Relaxed structures from a DFT study of C at the Σ13 (431)[-111] symmetric tilt grain boundary in bcc Mo

They can include metastable forms and reference structures, such as a clean host or a free molecule. Learned potentials proposed many of the starting structures, and made any amorphous part.

A periodic cell (CMo160), relaxed in r2SCAN with the first 24 atoms held:
161
Lattice="10.9146 0 0 -4.5478 9.2756 0 0 0 25.2111" pbc="T T T"
Mo 1.447 1.663 0.618
Mo 4.175 1.663 0.618
Mo 6.904 1.663 0.618
Mo 9.633 1.663 0.618
Mo -2.049 4.208 0.898
Mo 0.68 4.208 0.898
Mo 3.409 4.208 0.898
Mo 6.138 4.208 0.898
Mo -2.865 6.838 1.715
Mo -0.137 6.838 1.715
Mo 2.592 6.838 1.715
Mo 5.321 6.838 1.715
Mo -0.591 2.2 23.496
Mo 2.138 2.2 23.496
Mo 4.866 2.2 23.496
Mo 7.595 2.2 23.496
Mo -4.323 8.845 24.313
Mo -1.594 8.845 24.313
Mo 1.135 8.845 24.313
Mo 3.864 8.845 24.313
Mo -0.827 6.301 24.593
Mo 1.902 6.301 24.593
Mo 4.63 6.301 24.593
Mo 7.359 6.301 24.593
Mo -3.898 9.244 2.324
Mo -1.166 9.242 2.324
Mo 1.563 9.242 2.326
Mo 4.291 9.243 2.325
Mo -0.27 2.52 2.939
Mo 2.459 2.521 2.934
Mo 5.19 2.52 2.935
Mo 7.92 2.516 2.937
Mo -1.128 4.979 3.451
Mo 1.602 4.98 3.455
Mo 4.33 4.98 3.454
Mo 7.061 4.976 3.453
Mo -2.06 7.478 4.15
Mo 0.674 7.478 4.153
Mo 3.399 7.481 4.16
Mo 6.125 7.481 4.158
Mo 1.57 0.713 4.76
Mo 4.307 0.711 4.761
Mo 7.041 0.707 4.769
Mo 9.758 0.71 4.773
Mo 0.646 3.221 5.359
Mo 3.384 3.215 5.358
Mo 6.122 3.212 5.36
Mo 8.843 3.216 5.373
Mo -0.223 5.702 5.969
Mo 2.497 5.702 5.976
Mo 5.231 5.702 5.966
Mo 7.959 5.696 5.962
Mo -3.895 8.215 6.628
Mo -1.175 8.203 6.598
Mo 1.569 8.207 6.633
Mo 4.289 8.207 6.645
Mo -0.233 1.418 7.223
Mo 2.479 1.449 7.185
Mo 5.249 1.432 7.202
Mo 7.967 1.412 7.233
Mo -1.143 3.929 7.823
Mo 1.575 3.916 7.808
Mo 4.348 3.91 7.786
Mo 7.057 3.923 7.829
Mo -2.066 6.428 8.434
Mo 6.136 6.425 8.437
Mo 3.425 6.414 8.455
Mo 0.696 6.462 8.5
Mo -0.381 9.035 8.989
Mo -3.023 8.942 9.143
Mo 2.448 8.878 9.219
Mo 5.196 8.928 9.163
Mo 0.709 2.119 9.661
Mo 3.437 2.12 9.662
Mo 6.187 2.094 9.655
Mo 8.893 2.098 9.666
Mo 2.662 4.548 10.166
C 0.776 7.924 10.214
Mo -0.231 4.627 10.276
Mo 5.301 4.642 10.28
Mo 7.982 4.685 10.29
Mo 4.231 7.034 10.908
Mo -1.227 7.132 10.87
Mo 6.929 7.08 10.88
Mo 1.407 6.392 11.364
Mo 5.294 0.275 11.656
Mo 2.49 0.437 11.714
Mo -0.18 0.458 11.742
Mo 8.038 0.47 11.779
Mo 4.484 2.94 11.988
Mo 7.181 2.947 11.998
Mo -1.012 2.961 12.001
Mo 1.74 3.059 11.999
Mo -3.274 7.584 13.216
Mo 4.918 7.592 13.226
Mo -0.582 7.564 13.267
Mo 2.21 7.66 13.264
Mo 5.671 5.03 13.515
Mo 8.389 5.039 13.523
Mo 0.196 5.045 13.583
Mo 2.998 5.026 13.569
Mo 1.039 2.427 14.315
Mo 3.767 2.418 14.326
Mo 6.499 2.416 14.332
Mo 9.222 2.42 14.339
Mo 2.053 0.018 14.936
Mo 4.783 0.02 14.945
Mo 10.251 0.013 14.937
Mo 7.533 0.016 14.973
Mo 1.166 6.746 15.569
Mo 3.896 6.74 15.564
Mo 6.619 6.741 15.558
Mo -1.577 6.751 15.571
Mo -0.707 4.28 16.09
Mo 2.021 4.278 16.089
Mo 4.758 4.277 16.084
Mo 7.477 4.285 16.075
Mo 0.22 1.777 16.777
Mo 2.947 1.78 16.772
Mo 5.677 1.78 16.775
Mo 8.409 1.783 16.783
Mo -3.416 8.559 17.39
Mo -0.686 8.556 17.389
Mo 2.045 8.554 17.401
Mo 4.777 8.555 17.395
Mo -2.493 6.055 17.995
Mo 0.236 6.053 18.001
Mo 2.969 6.051 17.994
Mo 5.696 6.051 17.993
Mo -1.607 3.57 18.585
Mo 1.124 3.565 18.587
Mo 3.85 3.563 18.587
Mo 6.579 3.565 18.586
Mo 2.054 1.055 19.252
Mo 4.781 1.056 19.251
Mo 7.511 1.055 19.253
Mo 10.24 1.056 19.253
Mo -1.616 7.846 19.843
Mo 1.113 7.844 19.844
Mo 3.844 7.844 19.845
Mo 6.572 7.845 19.844
Mo -0.692 5.341 20.445
Mo 2.037 5.34 20.446
Mo 4.766 5.341 20.445
Mo 7.494 5.342 20.446
Mo 0.224 2.84 21.058
Mo 2.953 2.838 21.059
Mo 5.681 2.838 21.059
Mo 8.409 2.839 21.059
Mo 1.152 0.335 21.761
Mo 3.881 0.335 21.762
Mo 6.609 0.334 21.761
Mo 9.339 0.336 21.762
Mo -2.539 7.153 22.273
Mo 0.19 7.153 22.273
Mo 2.919 7.153 22.273
Mo 5.647 7.153 22.273
Mo -1.617 4.604 22.889
Mo 1.111 4.604 22.887
Mo 3.841 4.603 22.887
Mo 6.569 4.605 22.887

A periodic cell (CMo160), relaxed in r2SCAN with the first 24 atoms held:
161
Lattice="10.9146 0 0 -4.5478 9.2756 0 0 0 25.2111" pbc="T T T"
Mo 1.447 1.663 0.618
Mo 4.175 1.663 0.618
Mo 6.904 1.663 0.618
Mo 9.633 1.663 0.618
Mo -2.049 4.208 0.898
Mo 0.68 4.208 0.898
Mo 3.409 4.208 0.898
Mo 6.138 4.208 0.898
Mo -2.865 6.838 1.715
Mo -0.137 6.838 1.715
Mo 2.592 6.838 1.715
Mo 5.321 6.838 1.715
Mo -0.591 2.2 23.496
Mo 2.138 2.2 23.496
Mo 4.866 2.2 23.496
Mo 7.595 2.2 23.496
Mo -4.323 8.845 24.313
Mo -1.594 8.845 24.313
Mo 1.135 8.845 24.313
Mo 3.864 8.845 24.313
Mo -0.827 6.301 24.593
Mo 1.902 6.301 24.593
Mo 4.63 6.301 24.593
Mo 7.359 6.301 24.593
Mo -3.89 9.248 2.328
Mo -1.161 9.246 2.328
Mo 1.566 9.248 2.325
Mo 4.296 9.248 2.326
Mo -0.259 2.527 2.943
Mo 2.469 2.527 2.939
Mo 5.197 2.527 2.94
Mo 7.928 2.526 2.938
Mo -1.116 4.986 3.457
Mo 1.614 4.987 3.454
Mo 4.341 4.986 3.454
Mo 7.072 4.985 3.454
Mo -2.047 7.492 4.159
Mo 0.682 7.493 4.157
Mo 3.411 7.495 4.153
Mo 6.141 7.493 4.154
Mo 1.592 0.726 4.771
Mo 4.319 0.726 4.771
Mo 7.051 0.728 4.772
Mo 9.78 0.727 4.773
Mo 0.67 3.229 5.374
Mo 3.397 3.23 5.375
Mo 6.134 3.23 5.369
Mo 8.86 3.234 5.378
Mo -0.207 5.718 5.968
Mo 2.521 5.718 5.965
Mo 5.253 5.718 5.96
Mo 7.981 5.719 5.967
Mo -3.868 8.235 6.638
Mo -1.148 8.236 6.634
Mo 1.584 8.239 6.624
Mo 4.321 8.237 6.626
Mo 5.251 1.448 7.227
Mo 7.986 1.447 7.229
Mo -0.199 1.452 7.228
Mo 2.522 1.453 7.232
Mo 4.351 3.943 7.811
Mo 7.068 3.948 7.83
Mo -1.124 3.952 7.843
Mo 1.601 3.955 7.843
Mo -2.03 6.449 8.45
Mo 0.686 6.457 8.421
Mo 3.43 6.477 8.411
Mo 6.159 6.453 8.43
Mo -2.974 8.967 9.149
Mo -0.247 8.976 9.136
Mo 2.495 8.986 9.127
Mo 5.223 8.969 9.148
Mo 3.45 2.132 9.682
Mo 6.184 2.139 9.663
Mo 0.725 2.153 9.684
Mo 8.923 2.155 9.669
Mo 2.625 4.701 10.204
Mo 5.277 4.69 10.267
Mo 8 4.691 10.286
Mo -0.162 4.726 10.376
Mo 4.253 7.128 10.849
Mo 1.483 7.155 10.81
Mo -1.279 7.143 10.879
Mo 6.942 7.101 10.879
Mo 5.238 0.432 11.747
Mo 7.943 0.415 11.727
Mo -0.205 0.45 11.734
Mo 2.502 0.457 11.742
Mo -1.053 2.937 12.005
Mo 4.483 2.971 11.99
Mo 7.188 2.965 11.996
Mo 1.723 3.067 12.007
C 1.48 5.266 11.953
Mo 2.131 7.439 13.199
Mo -3.309 7.574 13.228
Mo -0.603 7.587 13.219
Mo 4.881 7.555 13.214
Mo 5.655 5.02 13.545
Mo 8.365 5.033 13.527
Mo 0.145 5.01 13.558
Mo 2.987 4.958 13.643
Mo 1.008 2.378 14.323
Mo 3.747 2.377 14.318
Mo 6.466 2.391 14.32
Mo 9.193 2.395 14.338
Mo 0.226 9.249 14.918
Mo 2.927 9.247 14.895
Mo -2.515 9.26 14.936
Mo 5.657 9.26 14.927
Mo -1.6 6.721 15.567
Mo 1.129 6.715 15.568
Mo 3.864 6.721 15.562
Mo 6.587 6.723 15.56
Mo -0.748 4.245 16.106
Mo 1.987 4.247 16.086
Mo 4.741 4.249 16.094
Mo 7.452 4.26 16.077
Mo 0.192 1.747 16.773
Mo 5.656 1.75 16.765
Mo 8.372 1.744 16.77
Mo 2.927 1.752 16.767
Mo -3.441 8.534 17.385
Mo -0.709 8.533 17.387
Mo 2.02 8.531 17.383
Mo 4.744 8.536 17.381
Mo -2.516 6.034 17.994
Mo 0.216 6.029 17.994
Mo 2.947 6.03 17.991
Mo 5.675 6.032 17.994
Mo -1.628 3.543 18.577
Mo 1.105 3.542 18.588
Mo 3.83 3.543 18.582
Mo 6.561 3.543 18.585
Mo 2.036 1.036 19.25
Mo 4.765 1.035 19.247
Mo 7.493 1.037 19.246
Mo 10.219 1.036 19.247
Mo -1.631 7.83 19.84
Mo 1.099 7.83 19.839
Mo 3.826 7.83 19.84
Mo 6.554 7.83 19.84
Mo -0.707 5.328 20.442
Mo 2.023 5.328 20.443
Mo 4.753 5.327 20.442
Mo 7.482 5.326 20.443
Mo 0.213 2.828 21.053
Mo 2.944 2.826 21.058
Mo 5.67 2.826 21.055
Mo 8.399 2.826 21.058
Mo 1.143 0.326 21.76
Mo 3.871 0.325 21.76
Mo 6.599 0.325 21.762
Mo 9.329 0.326 21.762
Mo -2.548 7.144 22.271
Mo 0.181 7.144 22.27
Mo 2.91 7.144 22.27
Mo 5.64 7.145 22.271
Mo -1.622 4.599 22.888
Mo 1.107 4.599 22.886
Mo 3.835 4.601 22.886
Mo 6.563 4.6 22.886

A periodic cell (CMo160), relaxed in r2SCAN with the first 24 atoms held:
161
Lattice="10.9146 0 0 -4.5478 9.2756 0 0 0 25.2111" pbc="T T T"
Mo 1.447 1.663 0.618
Mo 4.175 1.663 0.618
Mo 6.904 1.663 0.618
Mo 9.633 1.663 0.618
Mo -2.049 4.208 0.898
Mo 0.68 4.208 0.898
Mo 3.409 4.208 0.898
Mo 6.138 4.208 0.898
Mo -2.865 6.838 1.715
Mo -0.137 6.838 1.715
Mo 2.592 6.838 1.715
Mo 5.321 6.838 1.715
Mo -0.591 2.2 23.496
Mo 2.138 2.2 23.496
Mo 4.866 2.2 23.496
Mo 7.595 2.2 23.496
Mo -4.323 8.845 24.313
Mo -1.594 8.845 24.313
Mo 1.135 8.845 24.313
Mo 3.864 8.845 24.313
Mo -0.827 6.301 24.593
Mo 1.902 6.301 24.593
Mo 4.63 6.301 24.593
Mo 7.359 6.301 24.593
Mo -3.895 9.242 2.327
Mo -1.162 9.242 2.329
Mo 1.563 9.243 2.331
Mo 4.29 9.242 2.328
Mo -0.266 2.51 2.935
Mo 2.469 2.512 2.942
Mo 5.191 2.515 2.941
Mo 7.916 2.515 2.934
Mo -1.127 4.97 3.44
Mo 1.609 4.971 3.444
Mo 4.331 4.977 3.455
Mo 7.055 4.976 3.452
Mo -2.06 7.481 4.151
Mo 0.676 7.479 4.155
Mo 3.394 7.481 4.171
Mo 6.125 7.481 4.16
Mo 1.588 0.701 4.773
Mo 4.322 0.697 4.786
Mo 7.039 0.709 4.776
Mo 9.765 0.704 4.769
Mo 0.658 3.19 5.364
Mo 3.395 3.201 5.373
Mo 6.11 3.213 5.372
Mo 8.837 3.204 5.357
Mo -0.246 5.673 5.908
Mo 2.497 5.682 5.961
Mo 5.219 5.706 5.977
Mo 7.947 5.695 5.957
Mo -3.883 8.211 6.631
Mo -1.165 8.195 6.629
Mo 4.317 8.227 6.644
Mo 1.575 8.209 6.685
Mo -0.201 1.418 7.23
Mo 2.538 1.402 7.239
Mo 5.26 1.443 7.243
Mo 7.976 1.438 7.221
Mo -1.18 3.867 7.808
Mo 1.609 3.87 7.82
Mo 4.316 3.935 7.832
Mo 7.039 3.943 7.829
Mo 0.486 6.159 8.346
Mo -2.1 6.431 8.441
Mo 6.124 6.445 8.452
Mo 3.367 6.468 8.459
C 1.588 7.722 8.795
Mo -2.955 8.937 9.155
Mo -0.199 8.921 9.165
Mo 5.283 8.962 9.177
Mo 2.709 9.211 9.347
Mo 0.744 2.122 9.676
Mo 3.458 2.121 9.682
Mo 6.167 2.206 9.695
Mo 8.966 2.198 9.691
Mo -0.198 4.657 10.315
Mo 2.52 4.664 10.29
Mo 5.228 4.708 10.278
Mo 7.986 4.691 10.273
Mo -1.257 7.073 10.899
Mo 1.49 7.076 10.854
Mo 4.234 7.098 10.916
Mo 6.949 7.082 10.911
Mo 2.545 0.434 11.712
Mo -0.182 0.451 11.737
Mo 5.273 0.492 11.795
Mo 8.016 0.526 11.878
Mo -0.97 3.004 12.019
Mo 1.748 2.977 12.007
Mo 4.463 3.002 12.011
Mo 7.2 3.04 12.011
Mo -3.268 7.616 13.231
Mo -0.541 7.604 13.222
Mo 2.171 7.597 13.223
Mo 4.907 7.61 13.236
Mo 0.224 5.07 13.528
Mo 2.948 5.07 13.52
Mo 5.677 5.078 13.53
Mo 8.407 5.076 13.531
Mo 1.044 2.438 14.337
Mo 3.77 2.438 14.332
Mo 6.493 2.442 14.327
Mo 9.223 2.441 14.336
Mo 2.062 0.032 14.943
Mo 4.788 0.029 14.935
Mo 7.51 0.026 14.93
Mo 10.245 0.034 14.939
Mo -1.566 6.759 15.556
Mo 1.163 6.758 15.559
Mo 3.889 6.758 15.559
Mo 6.618 6.76 15.56
Mo -0.709 4.297 16.076
Mo 2.02 4.297 16.075
Mo 4.749 4.298 16.073
Mo 7.477 4.3 16.075
Mo 0.219 1.792 16.773
Mo 2.95 1.791 16.774
Mo 5.677 1.791 16.771
Mo 8.403 1.792 16.769
Mo -3.414 8.566 17.386
Mo -0.685 8.564 17.388
Mo 2.043 8.566 17.385
Mo 4.771 8.568 17.384
Mo -2.492 6.062 17.991
Mo 0.237 6.061 17.988
Mo 2.966 6.062 17.99
Mo 5.694 6.063 17.991
Mo -1.611 3.573 18.58
Mo 1.119 3.574 18.581
Mo 3.847 3.574 18.581
Mo 6.575 3.574 18.58
Mo 2.052 1.062 19.248
Mo 4.781 1.062 19.249
Mo 7.509 1.061 19.248
Mo 10.238 1.062 19.248
Mo -1.615 7.851 19.839
Mo 1.114 7.851 19.839
Mo 3.842 7.851 19.839
Mo 6.57 7.851 19.839
Mo -0.693 5.347 20.442
Mo 2.036 5.347 20.441
Mo 4.764 5.347 20.441
Mo 7.493 5.347 20.442
Mo 0.223 2.843 21.055
Mo 2.952 2.843 21.055
Mo 5.68 2.844 21.055
Mo 8.409 2.843 21.054
Mo 1.153 0.339 21.759
Mo 3.882 0.339 21.758
Mo 6.61 0.339 21.759
Mo 9.339 0.339 21.759
Mo -2.539 7.157 22.27
Mo 0.191 7.157 22.27
Mo 2.919 7.156 22.27
Mo 5.647 7.156 22.271
Mo -1.618 4.606 22.884
Mo 1.11 4.606 22.884
Mo 3.839 4.606 22.884
Mo 6.568 4.606 22.884

A periodic cell (CMo159), relaxed in r2SCAN with the first 24 atoms held:
160
Lattice="10.9146 0 0 -4.5478 9.2756 0 0 0 25.2111" pbc="T T T"
Mo 1.447 1.663 0.618
Mo 4.175 1.663 0.618
Mo 6.904 1.663 0.618
Mo 9.633 1.663 0.618
Mo -2.049 4.208 0.898
Mo 0.68 4.208 0.898
Mo 3.409 4.208 0.898
Mo 6.138 4.208 0.898
Mo -2.865 6.838 1.715
Mo -0.137 6.838 1.715
Mo 2.592 6.838 1.715
Mo 5.321 6.838 1.715
Mo -0.591 2.2 23.496
Mo 2.138 2.2 23.496
Mo 4.866 2.2 23.496
Mo 7.595 2.2 23.496
Mo -4.323 8.845 24.313
Mo -1.594 8.845 24.313
Mo 1.135 8.845 24.313
Mo 3.864 8.845 24.313
Mo -0.827 6.301 24.593
Mo 1.902 6.301 24.593
Mo 4.63 6.301 24.593
Mo 7.359 6.301 24.593
Mo -3.878 9.248 2.342
Mo -1.151 9.249 2.344
Mo 1.577 9.248 2.346
Mo 4.306 9.248 2.342
Mo -0.244 2.526 2.955
Mo 2.484 2.523 2.957
Mo 5.214 2.523 2.956
Mo 7.942 2.525 2.954
Mo -1.093 4.985 3.468
Mo 1.632 4.987 3.472
Mo 4.359 4.982 3.469
Mo 7.092 4.983 3.464
Mo -2.023 7.489 4.175
Mo 0.7 7.491 4.179
Mo 3.428 7.494 4.175
Mo 6.159 7.49 4.171
Mo 1.62 0.721 4.8
Mo 4.35 0.715 4.806
Mo 7.073 0.72 4.803
Mo 9.801 0.728 4.797
Mo 0.7 3.227 5.405
Mo 3.428 3.218 5.403
Mo 6.16 3.216 5.401
Mo 8.89 3.228 5.397
Mo -0.174 5.718 5.998
Mo 2.546 5.712 5.987
Mo 5.294 5.707 5.97
Mo 8.02 5.712 5.982
Mo -3.835 8.234 6.655
Mo -1.096 8.223 6.678
Mo 1.629 8.23 6.691
Mo 4.354 8.242 6.659
Mo 2.569 1.436 7.271
Mo 5.303 1.422 7.288
Mo 8.015 1.438 7.279
Mo -0.165 1.453 7.265
Mo 4.383 3.924 7.856
Mo 7.11 3.936 7.851
Mo -1.068 3.962 7.869
Mo 1.653 3.957 7.877
Mo 3.525 6.434 8.388
Mo 6.218 6.45 8.437
Mo -1.984 6.465 8.469
Mo 0.779 6.487 8.563
Mo -2.928 8.974 9.184
Mo -0.213 8.963 9.232
Mo 5.266 8.976 9.18
Mo 2.49 8.876 9.337
Mo 3.494 2.133 9.713
Mo 6.236 2.117 9.738
Mo 8.952 2.136 9.707
Mo 0.773 2.162 9.702
C 2.233 6.884 10.168
Mo -0.16 4.749 10.345
Mo 5.32 4.687 10.258
Mo 8.057 4.708 10.279
Mo 2.579 4.77 10.312
Mo 4.295 7.098 10.81
Mo -1.19 7.129 10.89
Mo 7.008 7.103 10.883
Mo -0.125 0.48 11.783
Mo 2.572 0.487 11.839
Mo 5.336 0.516 11.961
Mo -0.963 3.022 12.002
Mo 1.76 3.03 12.01
Mo 4.473 3.035 12.007
Mo 7.202 3.061 11.994
Mo 8.087 0.556 12.059
Mo 1.851 7.279 12.231
Mo -0.655 7.533 13.248
Mo -3.36 7.564 13.226
Mo 4.781 7.556 13.163
Mo 5.603 5.035 13.533
Mo 8.328 5.027 13.544
Mo 2.864 5.052 13.497
Mo 0.138 5.009 13.569
Mo 0.99 2.404 14.309
Mo 3.721 2.411 14.315
Mo 6.443 2.392 14.286
Mo 9.169 2.394 14.303
Mo 2.813 9.205 14.711
Mo 1.963 0.004 14.915
Mo 0.155 9.253 14.868
Mo 5.584 9.269 14.864
Mo 1.097 6.732 15.482
Mo 3.76 6.745 15.453
Mo 6.529 6.735 15.523
Mo -1.656 6.729 15.562
Mo 4.688 4.267 16.049
Mo -0.771 4.26 16.069
Mo 1.956 4.265 16.062
Mo 7.416 4.262 16.055
Mo 5.622 1.745 16.725
Mo 8.329 1.75 16.729
Mo 0.142 1.755 16.743
Mo 2.886 1.756 16.739
Mo 1.977 8.535 17.315
Mo 4.684 8.543 17.316
Mo -3.489 8.545 17.358
Mo -0.748 8.537 17.356
Mo 2.903 6.043 17.946
Mo 5.619 6.044 17.943
Mo -2.555 6.037 17.965
Mo 0.183 6.037 17.963
Mo 1.071 3.55 18.559
Mo 3.8 3.548 18.557
Mo 6.526 3.547 18.556
Mo -1.66 3.55 18.564
Mo 2.006 1.042 19.226
Mo 4.737 1.041 19.221
Mo 7.462 1.039 19.215
Mo 10.185 1.04 19.218
Mo -1.655 7.834 19.815
Mo 1.077 7.837 19.806
Mo 3.797 7.835 19.807
Mo 6.519 7.835 19.808
Mo -0.73 5.333 20.424
Mo 1.998 5.336 20.416
Mo 4.725 5.334 20.416
Mo 7.452 5.336 20.421
Mo 0.194 2.83 21.042
Mo 2.923 2.832 21.039
Mo 5.652 2.831 21.038
Mo 8.38 2.829 21.039
Mo 1.127 0.329 21.745
Mo 3.859 0.327 21.748
Mo 6.585 0.329 21.742
Mo 9.312 0.329 21.746
Mo -2.563 7.15 22.258
Mo 0.168 7.148 22.257
Mo 2.895 7.147 22.253
Mo 5.623 7.149 22.255
Mo -1.634 4.605 22.87
Mo 1.095 4.604 22.874
Mo 3.821 4.606 22.868
Mo 6.55 4.605 22.869

A periodic cell (CMo159), relaxed in r2SCAN with the first 24 atoms held:
160
Lattice="10.9146 0 0 -4.5478 9.2756 0 0 0 25.2111" pbc="T T T"
Mo 1.447 1.663 0.618
Mo 4.175 1.663 0.618
Mo 6.904 1.663 0.618
Mo 9.633 1.663 0.618
Mo -2.049 4.208 0.898
Mo 0.68 4.208 0.898
Mo 3.409 4.208 0.898
Mo 6.138 4.208 0.898
Mo -2.865 6.838 1.715
Mo -0.137 6.838 1.715
Mo 2.592 6.838 1.715
Mo 5.321 6.838 1.715
Mo -0.591 2.2 23.496
Mo 2.138 2.2 23.496
Mo 4.866 2.2 23.496
Mo 7.595 2.2 23.496
Mo -4.323 8.845 24.313
Mo -1.594 8.845 24.313
Mo 1.135 8.845 24.313
Mo 3.864 8.845 24.313
Mo -0.827 6.301 24.593
Mo 1.902 6.301 24.593
Mo 4.63 6.301 24.593
Mo 7.359 6.301 24.593
Mo -3.905 9.239 2.341
Mo -1.177 9.238 2.338
Mo 1.552 9.239 2.34
Mo 4.282 9.238 2.339
Mo -0.285 2.504 2.957
Mo 2.442 2.505 2.956
Mo 5.172 2.505 2.955
Mo 7.902 2.507 2.953
Mo -1.143 4.96 3.466
Mo 1.584 4.96 3.469
Mo 4.312 4.96 3.465
Mo 7.041 4.961 3.465
Mo -2.076 7.457 4.174
Mo 0.652 7.457 4.172
Mo 3.381 7.457 4.173
Mo 6.109 7.458 4.173
Mo 1.548 0.687 4.792
Mo 4.277 0.684 4.789
Mo 7.009 0.683 4.785
Mo 9.736 0.686 4.792
Mo 0.623 3.189 5.405
Mo 3.345 3.187 5.401
Mo 6.075 3.185 5.397
Mo 8.809 3.184 5.399
Mo -0.26 5.662 5.997
Mo 2.463 5.665 5.997
Mo 5.186 5.667 5.995
Mo 7.922 5.664 5.992
Mo -3.933 8.169 6.654
Mo -1.198 8.165 6.652
Mo 1.533 8.162 6.654
Mo 4.258 8.171 6.651
Mo 2.445 1.38 7.248
Mo 5.197 1.38 7.238
Mo -0.269 1.383 7.259
Mo 7.917 1.379 7.251
Mo -1.198 3.874 7.867
Mo 1.526 3.876 7.91
Mo 4.245 3.893 7.877
Mo 6.972 3.889 7.859
Mo -2.122 6.374 8.475
Mo 0.63 6.355 8.498
Mo 3.328 6.362 8.501
Mo 6.057 6.375 8.48
Mo -0.299 8.862 9.146
Mo -3.045 8.875 9.15
Mo 2.422 8.869 9.158
Mo 5.153 8.879 9.158
Mo 3.409 2.045 9.626
Mo 6.089 2.075 9.691
Mo 8.81 2.072 9.668
Mo 0.685 2.073 9.807
Mo -0.35 4.63 10.333
Mo 7.863 4.621 10.321
Mo 5.119 4.589 10.363
Mo 2.336 4.492 10.533
Mo -1.287 7.03 10.909
Mo 4.152 6.978 10.939
Mo 6.891 7.009 10.918
Mo 1.439 7.001 10.952
C 2.199 2.501 11.369
Mo 5.148 0.357 11.642
Mo 10.547 0.32 11.677
Mo 2.393 0.379 11.685
Mo 7.868 0.366 11.665
Mo -1.11 2.905 11.966
Mo 7.089 2.905 12.008
Mo 4.229 2.862 12.065
Mo -3.242 7.651 13.225
Mo -0.528 7.684 13.215
Mo 2.205 7.709 13.228
Mo 4.954 7.676 13.23
Mo 1.34 2.575 13.273
Mo 0.327 5.138 13.296
Mo 3.06 5.209 13.335
Mo -2.441 5.121 13.413
Mo 5.752 5.12 13.409
Mo 6.529 2.493 14.349
Mo 9.282 2.517 14.312
Mo 3.797 2.525 14.445
Mo 2.131 0.161 14.843
Mo 4.853 0.083 14.948
Mo 7.6 0.097 14.94
Mo 10.366 0.169 14.868
Mo -1.503 6.791 15.51
Mo 1.223 6.789 15.504
Mo 3.964 6.817 15.514
Mo 6.691 6.826 15.523
Mo 2.071 4.345 15.948
Mo -0.606 4.315 15.965
Mo 7.534 4.354 16.031
Mo 4.816 4.374 16.058
Mo 8.478 1.848 16.74
Mo 0.302 1.863 16.687
Mo 2.99 1.842 16.773
Mo 5.748 1.839 16.774
Mo -3.356 8.62 17.337
Mo -0.63 8.602 17.348
Mo 4.839 8.622 17.349
Mo 2.108 8.604 17.364
Mo -2.427 6.095 17.939
Mo 0.291 6.092 17.94
Mo 3.012 6.102 17.945
Mo 5.746 6.109 17.956
Mo -1.555 3.611 18.537
Mo 1.167 3.616 18.535
Mo 3.892 3.618 18.557
Mo 6.629 3.614 18.56
Mo 2.091 1.095 19.222
Mo 4.823 1.093 19.227
Mo 7.559 1.095 19.23
Mo 10.286 1.101 19.212
Mo -1.578 7.876 19.808
Mo 1.152 7.874 19.81
Mo 3.886 7.885 19.815
Mo 6.614 7.883 19.804
Mo -0.657 5.369 20.413
Mo 2.068 5.371 20.411
Mo 4.796 5.38 20.415
Mo 7.53 5.374 20.415
Mo 0.248 2.866 21.032
Mo 2.976 2.866 21.038
Mo 5.704 2.865 21.041
Mo 8.44 2.864 21.036
Mo 1.174 0.357 21.736
Mo 3.904 0.354 21.741
Mo 6.634 0.356 21.744
Mo 9.365 0.354 21.743
Mo -2.52 7.17 22.254
Mo 0.209 7.169 22.255
Mo 2.936 7.172 22.258
Mo 5.666 7.171 22.259
Mo -1.607 4.614 22.87
Mo 1.121 4.615 22.868
Mo 3.849 4.617 22.871
Mo 6.581 4.615 22.869
